Relaxed crystal structures

Rb5Au3O2 (Pbam), relaxed in r2SCAN+rVV10:
{"group": "Pbam", "cell": {"a": 7.265, "b": 14.175, "c": 5.618}, "sites": [["Rb", "2a", 0, 0, 0], ["Rb", "4g", 0.1121, 0.2644, 0], ["Rb", "4h", 0.1728, 0.6039, 0.5], ["Au", "2c", 0, 0.5, 0], ["Au", "4h", 0.1539, 0.8578, 0.5], ["O", "4g", 0.1771, 0.6091, 0]]}

Rb3Au2I (P-3m1), relaxed in r2SCAN+rVV10:
{"group": "P-3m1", "cell": {"a": 4.969, "c": 12.043}, "sites": [["I", "1a", 0, 0, 0], ["Au", "2d", "1/3", "2/3", 0.3434], ["Rb", "1b", 0, 0, 0.5], ["Rb", "2d", "1/3", "2/3", 0.818]]}

Rb5AuBi2 (R-3m), relaxed in r2SCAN+rVV10:
{"group": "R-3m", "cell": {"a": 6.22, "c": 29.821}, "sites": [["Au", "3a", 0, 0, 0], ["Bi", "6c", 0, 0, 0.0915], ["Rb", "6c", 0, 0, 0.3631], ["Rb", "6c", 0, 0, 0.2168], ["Rb", "3b", 0, 0, 0.5]]}

Rb5AuBi2 (P63/mmc), relaxed in r2SCAN+rVV10:
{"group": "P6_3/mmc", "cell": {"a": 6.225, "c": 21.386}, "sites": [["Au", "2c", "1/3", "2/3", 0.25], ["Bi", "4f", "1/3", "2/3", 0.1221], ["Rb", "2d", "1/3", "2/3", 0.75], ["Rb", "4e", 0, 0, 0.1565], ["Rb", "4f", "1/3", "2/3", 0.9499]]}

Rb6AuBiTe (Imm2), relaxed in r2SCAN+rVV10:
{"group": "Imm2", "cell": {"a": 6.117, "b": 8.368, "c": 17.907}, "sites": [["Au", "2a", 0, 0, 0], ["Bi", "2a", 0, 0, 0.3331], ["Te", "2a", 0, 0, 0.6589], ["Rb", "4d", 0, 0.2559, 0.1653], ["Rb", "4d", 0, 0.2539, 0.4972], ["Rb", "4d", 0, 0.2502, 0.828]]}

Rb3AuTe (Cmcm), relaxed in r2SCAN+rVV10:
{"group": "Cmcm", "cell": {"a": 5.412, "b": 11.054, "c": 14.398}, "sites": [["Te", "4a", 0, 0, 0], ["Au", "4c", 0, 0.2721, 0.25], ["Rb", "4c", 0, 0.9669, 0.25], ["Rb", "8f", 0, 0.6804, 0.0833]]}

Rb3AuTe (P63/m), relaxed in r2SCAN+rVV10:
{"group": "P6_3/m", "cell": {"a": 9.346, "c": 5.401}, "sites": [["Te", "2c", "1/3", "2/3", 0.25], ["Au", "2b", 0, 0, 0], ["Rb", "6h", 0.3773, 0.2932, 0.25]]}

Rb5AuBi2 (C2/m), relaxed in r2SCAN+rVV10:
{"group": "C2/m", "cell": {"a": 11.062, "b": 6.215, "c": 21.108, "beta": 98.03}, "sites": [["Rb", "4i", 0.0368, 0, 0.1571], ["Rb", "4i", 0.0394, 0, 0.6554], ["Rb", "4i", 0.3196, 0, 0.4475], ["Rb", "4i", 0.3389, 0, 0.2471], ["Rb", "4i", 0.3521, 0, 0.0518], ["Au", "4i", 0.3386, 0, 0.7504], ["Bi", "4i", 0.2968, 0, 0.8754], ["Bi", "4i", 0.3643, 0, 0.6234]]}

Rb5AuBi2 (C2/m), relaxed in r2SCAN:
{"group": "C2/m", "cell": {"a": 11.173, "b": 6.298, "c": 21.299, "beta": 97.95}, "sites": [["Rb", "4i", 0.037, 0, 0.1565], ["Rb", "4i", 0.039, 0, 0.6532], ["Rb", "4i", 0.3187, 0, 0.4475], ["Rb", "4i", 0.3414, 0, 0.2468], ["Rb", "4i", 0.3515, 0, 0.0514], ["Au", "4i", 0.3362, 0, 0.75], ["Bi", "4i", 0.2967, 0, 0.8747], ["Bi", "4i", 0.3643, 0, 0.6239]]}
